Relaxed structures: C2/m CuAl(11-2) on Pm-3m TiTc(110)

1 cell of CuAl(11-2) on 4 of TiTc(110), with [1-10] along [001]; the film is strained by +2.3% and −2.0% in the plane and +0.2% along its normal. The learned potential PET-MAD placed the film on the substrate, for up to three pairs of terminations. DFT then relaxed up to 6 Å on each side of the interface, with the rest of the substrate held and the rest of the film rigid, and the same atoms of each slab alone.

The interface (25 Al, 25 Cu, 24 Tc and 24 Ti atoms), relaxed in r2SCAN+rVV10:
98
Lattice="6.1761 0 0 0 8.7343 0 0 0 38.4" pbc="T T F"
Tc 1.546 4.365 7.23
Tc 4.634 4.365 7.23
Tc 1.546 8.732 7.23
Tc 4.634 8.732 7.23
Ti 0.002 2.178 7.291
Ti 3.09 2.178 7.291
Ti 0.002 6.545 7.291
Ti 3.09 6.545 7.291
Tc 1.547 2.183 9.358
Tc 4.635 2.183 9.358
Ti 0.004 4.366 9.377
Ti 3.092 4.366 9.377
Tc 1.547 6.55 9.358
Tc 4.635 6.55 9.358
Ti 0.004 8.733 9.377
Ti 3.092 8.733 9.377
Tc 1.544 -0.001 11.534
Tc 4.632 -0.001 11.534
Ti 3.086 2.183 11.537
Ti 6.174 2.183 11.537
Tc 1.544 4.367 11.534
Tc 4.632 4.367 11.534
Ti 3.086 6.55 11.537
Ti 6.174 6.55 11.537
Ti 0 0.004 13.685
Tc 1.541 2.188 13.685
Tc 4.625 2.186 13.7
Ti 3.086 4.363 13.691
Ti 6.173 4.365 13.689
Tc 1.545 6.545 13.69
Tc 4.634 6.542 13.703
Ti 3.092 8.729 13.681
Tc 1.555 0.012 15.841
Ti 0.007 6.547 15.849
Ti 3.105 6.518 15.848
Tc 4.646 0.005 15.858
Ti 3.068 2.204 15.857
Ti 6.158 2.201 15.856
Tc 1.528 4.357 15.882
Tc 4.604 4.355 15.908
Ti 3.161 8.723 17.831
Ti 6.085 4.407 17.943
Ti 0.035 0.028 17.955
Tc 1.43 2.2 18.048
Tc 1.581 6.54 17.971
Ti 3.043 4.305 18.062
Tc 4.6 2.149 18.231
Tc 4.685 6.59 18.178
Cu 2.001 8.668 19.955
Cu 1.192 4.535 20.125
Al 2.941 6.356 20.084
Al 0.336 6.997 20.062
Al 2.666 2.316 20.212
Cu 0.182 1.409 20.339
Al 5.079 3.44 20.442
Al 4.406 8.66 20.44
Cu 5.005 5.726 21.15
Cu 3.058 4.357 21.707
Cu 1.036 3.013 22.147
Al 1.762 0.442 22.283
Al 1.024 5.548 22.5
Cu 5.834 7.746 22.53
Al 5.391 1.536 22.685
Cu 5.055 4.054 23.053
Al 3.721 6.289 23.143
Cu 3.772 0.061 23.617
Al 2.963 2.623 23.551
Cu 1.726 7.379 24.088
Cu 5.928 5.957 24.631
Al 0.532 3.368 24.687
Al 5.933 8.483 25.086
Cu 4.62 1.938 25.207
Al 4.196 4.487 25.372
Cu 3.769 7.034 25.533
Al 2.456 0.487 25.658
Cu 2.464 3.033 26.085
Al 1.685 5.615 26.05
Cu 0.461 1.613 26.597
Cu 4.617 0.185 27.13
Al 5.413 6.33 27.213
Al 4.657 2.721 27.619
Cu 3.323 4.907 27.714
Al 2.945 7.433 27.924
Cu 2.476 1.285 28.018
Al 1.146 3.451 28.167
Al 0.427 8.576 28.482
Cu 1.174 5.994 28.58
Cu 5.314 4.652 29.18
Al 4.119 0.615 29.667
Cu 3.334 3.171 29.651
Al 3.213 5.618 30.247
Cu 2.052 7.912 30.207
Cu 1.228 4.187 30.509
Al 1.776 1.652 30.577
Al 5.513 2.66 30.65
Al 0.044 6.419 30.785
Cu 6.11 0.209 30.944
Cu 4.174 7.539 31.294

The strained slab of C2/m CuAl(11-2) alone (25 Al and 25 Cu atoms), relaxed in r2SCAN+rVV10:
50
Lattice="6.1761 0 0 0 8.7343 0 0 0 25.6" pbc="T T F"
Cu 2.211 0.016 7.048
Al 0.335 7.324 7.301
Al 2.38 2.434 7.365
Al 2.857 6.4 7.373
Cu 0.921 4.752 7.471
Cu 0.176 1.145 7.727
Al 5.054 3.263 7.799
Al 4.28 8.637 8.17
Cu 5.027 5.785 8.312
Cu 3.034 4.369 8.769
Cu 1 3.046 9.389
Al 1.773 0.376 9.48
Al 1.033 5.568 9.79
Cu 5.868 7.709 9.907
Al 5.466 1.546 10.065
Cu 5.028 4.099 10.277
Al 3.717 6.293 10.35
Al 2.958 2.652 10.737
Cu 3.745 0.085 10.819
Cu 1.738 7.374 11.383
Al 0.52 3.402 11.938
Cu 5.904 5.975 11.888
Al 5.921 8.501 12.329
Cu 4.607 1.956 12.451
Al 4.183 4.504 12.615
Cu 3.756 7.052 12.777
Al 2.443 0.505 12.902
Cu 2.451 3.051 13.328
Al 1.672 5.633 13.294
Cu 0.448 1.63 13.841
Cu 4.604 0.203 14.373
Al 5.401 6.348 14.457
Al 4.644 2.739 14.862
Cu 3.311 4.925 14.958
Al 2.932 7.451 15.167
Cu 2.463 1.303 15.261
Al 1.133 3.469 15.411
Al 0.414 8.594 15.725
Cu 1.161 6.011 15.823
Cu 5.302 4.67 16.424
Al 4.106 0.633 16.91
Cu 3.321 3.189 16.895
Al 3.2 5.636 17.491
Cu 2.039 7.93 17.451
Al 1.763 1.669 17.82
Cu 1.215 4.205 17.753
Al 5.5 2.678 17.894
Al 0.032 6.437 18.029
Cu 6.097 0.227 18.187
Cu 4.161 7.557 18.537

The interface (25 Al, 25 Cu, 24 Tc and 24 Ti atoms), relaxed in r2SCAN+rVV10:
98
Lattice="6.1761 0 0 0 8.7343 0 0 0 38.4" pbc="T T F"
Tc 1.546 4.365 7.303
Tc 4.634 4.365 7.303
Tc 1.546 8.732 7.303
Tc 4.634 8.732 7.303
Ti 0.002 2.178 7.364
Ti 3.09 2.178 7.364
Ti 0.002 6.545 7.364
Ti 3.09 6.545 7.364
Tc 1.547 2.183 9.431
Tc 4.635 2.183 9.431
Tc 1.547 6.55 9.431
Tc 4.635 6.55 9.431
Ti 0.004 4.366 9.45
Ti 3.092 4.366 9.45
Ti 0.004 8.733 9.45
Ti 3.092 8.733 9.45
Tc 1.544 -0.001 11.607
Tc 4.632 -0.001 11.607
Ti 3.086 2.183 11.611
Ti 6.174 2.183 11.611
Tc 1.544 4.367 11.607
Tc 4.632 4.367 11.607
Ti 3.086 6.55 11.611
Ti 6.174 6.55 11.611
Ti 3.089 0 13.763
Tc 1.545 2.176 13.769
Tc 4.635 2.176 13.776
Ti 0.001 4.357 13.764
Ti 3.091 4.354 13.762
Tc 1.548 6.546 13.759
Tc 4.631 6.545 13.759
Ti 0.001 8.73 13.767
Ti 3.112 2.17 15.949
Ti 6.172 2.162 15.926
Tc 1.572 4.366 15.927
Tc 4.639 4.365 15.943
Ti 0.005 6.543 15.909
Ti 3.091 6.543 15.918
Tc 1.546 8.712 15.944
Tc 4.626 8.708 15.953
Tc 1.57 2.166 18.046
Ti 0.056 4.353 17.967
Ti 6.155 8.707 18.042
Ti 3.145 4.41 18.074
Ti 3.088 8.665 18.072
Tc 4.653 2.158 18.209
Tc 1.506 6.524 18.155
Tc 4.693 6.543 18.166
Al 0.21 2.153 20.116
Al 2.916 2.267 20.14
Cu 1.438 4.568 20.138
Cu 1.508 8.631 20.142
Cu 4.976 4.296 20.209
Al 3.059 6.548 20.182
Cu 6.124 6.64 20.369
Al 4.643 -0.001 20.554
Al 3.254 4.45 21.826
Cu 4.671 2.21 21.857
Cu 1.163 3.249 22.113
Cu 2.466 0.778 22.152
Cu 0.336 8.052 22.445
Al 0.959 5.662 22.594
Al 4.55 6.629 22.739
Cu 5.202 4.135 23.277
Al 0.427 1.513 23.422
Cu 4.375 0.292 23.561
Al 3.094 2.553 23.778
Al 2.223 7.735 24.038
Cu 3.029 5.222 24.163
Cu 1.031 3.713 24.644
Cu 5.184 2.273 25.235
Al 5.962 8.422 25.269
Al 5.191 4.812 25.665
Cu 3.878 7.001 25.787
Al 3.453 0.815 25.951
Cu 3.027 3.363 26.113
Al 1.714 5.551 26.237
Al 0.931 1.92 26.609
Cu 1.726 8.082 26.657
Cu 5.894 6.674 27.146
Cu 3.865 5.229 27.721
Al 4.691 2.715 27.817
Cu 2.595 1.226 28.242
Al 3.905 7.756 28.205
Al 2.093 3.786 28.439
Cu 1.765 6.336 28.625
Al 0.408 8.456 28.767
Cu 0.472 2.209 29.182
Al 5.726 5.399 29.302
Cu 4.565 0.987 29.751
Cu 2.581 8.275 30.227
Al 3.3 5.436 30.404
Al 2.514 2.061 30.73
Al 5.014 3.201 30.744
Cu 1.163 4.221 30.713
Al 4.79 7.599 31.009
Cu 0.501 0.505 31.105
Al 1.042 6.696 31.218

The strained slab of C2/m CuAl(11-2) alone (25 Al and 25 Cu atoms), relaxed in r2SCAN+rVV10:
50
Lattice="6.1761 0 0 0 8.7343 0 0 0 25.6" pbc="T T F"
Cu 5.71 7.738 6.84
Cu 3.608 6.419 7.388
Cu 1.589 5.075 7.844
Al 1.626 7.614 7.988
Al 2.184 2.568 8.07
Cu 0.249 1.027 8.188
Al 5.914 3.571 8.171
Cu 5.645 6.042 8.6
Al 4.33 8.381 8.644
Al 3.572 4.641 9.102
Cu 4.33 2.102 9.154
Cu 2.317 0.646 9.662
Cu 0.324 7.988 10.195
Al 1.1 5.402 10.296
Al 0.322 1.798 10.59
Cu 5.209 3.962 10.791
Al 4.747 6.534 10.886
Cu 4.337 0.351 11.104
Al 3.009 2.536 11.201
Al 2.252 7.641 11.605
Cu 3.047 5.06 11.674
Cu 1.041 3.622 12.215
Cu 5.221 2.211 12.741
Al 5.999 8.36 12.776
Al 5.228 4.75 13.172
Cu 3.915 6.939 13.293
Al 3.49 0.753 13.457
Cu 3.063 3.301 13.619
Al 1.75 5.488 13.744
Al 0.968 1.858 14.116
Cu 1.763 8.02 14.163
Cu 5.931 6.612 14.652
Cu 3.901 5.167 15.228
Al 4.728 2.653 15.324
Cu 2.632 1.164 15.749
Al 3.942 7.694 15.711
Al 2.129 3.724 15.945
Cu 1.802 6.274 16.132
Al 0.445 8.393 16.273
Cu 0.508 2.147 16.689
Al 5.762 5.337 16.808
Cu 4.602 0.925 17.258
Cu 2.617 8.213 17.734
Al 3.337 5.374 17.91
Al 2.551 1.998 18.236
Cu 1.199 4.159 18.219
Al 5.05 3.139 18.25
Al 4.827 7.537 18.515
Cu 0.538 0.443 18.612
Al 1.079 6.633 18.725

The interface (25 Al, 25 Cu, 24 Tc and 24 Ti atoms), relaxed in r2SCAN+rVV10:
98
Lattice="6.1761 0 0 0 8.7343 0 0 0 38.4" pbc="T T F"
Tc 1.546 4.365 7.294
Tc 4.634 4.365 7.294
Tc 1.546 8.732 7.294
Tc 4.634 8.732 7.294
Ti 0.002 2.178 7.355
Ti 3.09 2.178 7.355
Ti 0.002 6.545 7.355
Ti 3.09 6.545 7.355
Tc 1.547 2.183 9.423
Tc 4.635 2.183 9.423
Ti 0.004 4.366 9.442
Ti 3.092 4.366 9.442
Tc 1.547 6.55 9.423
Tc 4.635 6.55 9.423
Ti 0.004 8.733 9.442
Ti 3.092 8.733 9.442
Tc 1.544 -0.001 11.599
Tc 4.632 -0.001 11.599
Ti 3.086 2.183 11.602
Ti 6.174 2.183 11.602
Tc 1.544 4.367 11.599
Tc 4.632 4.367 11.599
Ti 3.086 6.55 11.602
Ti 6.174 6.55 11.602
Tc 1.549 2.184 13.74
Ti 6.172 4.386 13.746
Ti 6.171 8.718 13.74
Tc 4.635 2.181 13.752
Ti 3.089 4.373 13.767
Tc 1.542 6.546 13.766
Tc 4.619 6.543 13.777
Ti 3.086 8.716 13.764
Ti 0.011 2.199 15.839
Ti 3.133 2.172 15.903
Tc 1.533 4.373 15.943
Ti 6.138 6.548 15.93
Tc 1.58 8.726 15.911
Tc 4.591 4.364 15.963
Ti 3.065 6.532 15.996
Tc 4.643 8.722 15.952
Ti 0.069 0.122 17.931
Tc 1.684 2.127 17.964
Ti 6.091 4.331 17.971
Tc 1.373 6.627 18.102
Tc 4.739 2.218 18.187
Ti 2.923 4.295 18.202
Ti 3.267 8.7 18.151
Tc 4.599 6.454 18.308
Cu 1.566 0.29 20.066
Cu 3.203 2.043 20.199
Al 0.981 2.899 20.164
Al 2.619 6.522 20.164
Al 5.929 7.541 20.279
Cu 0.503 5.27 20.398
Al 4.647 3.893 20.494
Cu 5.463 1.216 20.669
Al 3.499 8.64 21.432
Cu 4.514 6.127 21.523
Cu 2.479 4.528 21.766
Cu 0.328 3.414 22.445
Al 1.091 0.878 22.465
Al 0.481 5.886 22.837
Al 4.629 1.965 22.902
Cu 5.286 8.109 22.957
Cu 4.378 4.424 23.336
Al 3.065 6.598 23.421
Al 2.267 3.038 23.847
Cu 3.082 0.438 23.905
Cu 1.089 7.738 24.389
Cu 5.258 6.329 24.944
Al 6.036 3.744 24.979
Al 5.265 0.134 25.374
Cu 3.952 2.323 25.496
Al 3.527 4.871 25.66
Cu 3.101 7.419 25.822
Al 1.788 0.872 25.947
Al 1.017 5.999 26.339
Cu 1.805 3.409 26.37
Cu 5.973 2.003 26.888
Cu 3.944 0.572 27.418
Al 4.738 6.724 27.518
Al 3.991 3.092 27.92
Cu 2.664 5.284 27.973
Al 2.25 7.829 28.184
Cu 1.84 1.668 28.34
Al 0.491 3.819 28.47
Al 5.947 0.263 28.74
Cu 0.518 6.354 28.852
Cu 4.65 5.03 29.488
Cu 2.666 3.594 29.936
Al 3.436 0.761 30.041
Al 2.619 6.098 30.446
Cu 1.347 8.245 30.507
Cu 0.579 4.646 30.787
Al 5.271 7.016 30.806
Al 1.167 2.05 30.891
Al 4.849 2.99 30.875
Cu 5.472 0.653 31.213

The strained slab of C2/m CuAl(11-2) alone (25 Al and 25 Cu atoms), relaxed in r2SCAN+rVV10:
50
Lattice="6.1761 0 0 0 8.7343 0 0 0 25.6" pbc="T T F"
Al 1.074 3.048 7.137
Cu 1.507 0.538 7.286
Al 2.152 6.697 7.416
Al 5.883 7.723 7.472
Cu 0.242 5.284 7.566
Cu 5.463 1.429 7.931
Al 4.566 3.786 7.936
Al 3.56 8.647 8.442
Cu 4.309 6.212 8.475
Cu 2.848 2.204 8.595
Cu 2.357 4.672 8.889
Cu 0.374 3.357 9.623
Al 1.016 0.772 9.726
Al 0.36 5.885 9.97
Cu 5.202 8.042 10.166
Al 4.764 1.923 10.278
Cu 4.366 4.496 10.464
Al 3.018 6.615 10.553
Cu 3.059 0.428 11.032
Al 2.293 3.049 11.013
Cu 1.067 7.718 11.582
Cu 5.244 6.315 12.117
Al 6.022 3.729 12.151
Al 5.251 0.12 12.547
Cu 3.938 2.308 12.669
Al 3.513 4.857 12.833
Cu 3.086 7.405 12.995
Al 1.773 0.858 13.12
Cu 1.79 3.395 13.543
Al 1.002 5.985 13.512
Cu 5.958 1.989 14.061
Cu 3.929 0.558 14.591
Al 4.724 6.71 14.691
Al 3.977 3.078 15.093
Cu 2.649 5.269 15.146
Al 2.236 7.814 15.357
Cu 1.825 1.654 15.513
Al 0.477 3.805 15.643
Al 5.932 0.249 15.913
Cu 0.503 6.34 16.025
Cu 4.636 5.016 16.661
Cu 2.651 3.58 17.108
Al 3.421 0.747 17.214
Al 2.605 6.084 17.619
Cu 1.333 8.231 17.68
Al 4.835 2.975 18.048
Cu 0.564 4.632 17.96
Al 5.257 7.002 17.979
Al 1.153 2.036 18.064
Cu 5.457 0.639 18.386
